Relaxed surfaces of KLuW2O8 (C2/c)

Miller indices refer to the conventional cell with roughly a = 10.6 Å, b = 10.2 Å, c = 7.5 Å, beta = 130.7°. A slab's termination, or an adsorbate's site, needn't be the most stable one. Unless it was free, the lattice is the bulk crystal's, which may come from another functional.

A (110) slab (4 K, 4 Lu, 32 O and 8 W atoms), relaxed in r2SCAN:
48
Lattice="7.4888 0 0 3.4761 6.511 0 0 0 27.1002" pbc="T T F"
O 7.309 0.666 7.835
O 4.329 0.725 7.981
O 3.354 3.954 7.984
O 5.749 2.878 8.171
O 8.116 3.99 8.295
K 5.6 5.595 8.454
W 7.399 2.316 8.617
W 3.742 2.32 8.672
Lu 9.378 5.67 8.74
O 1.994 1.827 8.919
O 7.076 1.96 10.308
O 4.245 2.507 10.362
O 3.211 5.373 10.546
O 8.116 6.144 10.563
K 1.905 2.416 11.795
O 5.472 6.207 11.818
O 6.919 4.035 11.886
Lu 5.676 2.296 12.035
W 3.843 5.595 12.21
W 7.633 5.632 12.214
O 7.112 0.768 12.728
O 4.357 3.929 12.801
O 9.233 5.029 12.753
O 4.149 0.963 12.93
O 6.816 5.548 14.17
O 1.732 1.482 14.348
O 6.608 2.582 14.299
O 3.852 5.743 14.372
W 3.332 0.879 14.886
W 7.122 0.916 14.89
Lu 5.289 4.215 15.065
O 4.046 2.476 15.214
O 5.493 0.304 15.283
K 9.06 4.095 15.305
O 2.849 0.367 16.537
O 7.753 1.138 16.554
O 6.72 4.004 16.739
O 3.889 4.551 16.792
O 8.971 4.684 18.181
Lu 1.587 0.841 18.361
W 7.223 4.191 18.428
W 3.565 4.195 18.483
K 5.365 0.916 18.646
O 2.848 2.521 18.805
O 5.216 3.633 18.929
O 7.611 2.557 19.116
O 6.635 5.786 19.119
O 3.656 5.845 19.265
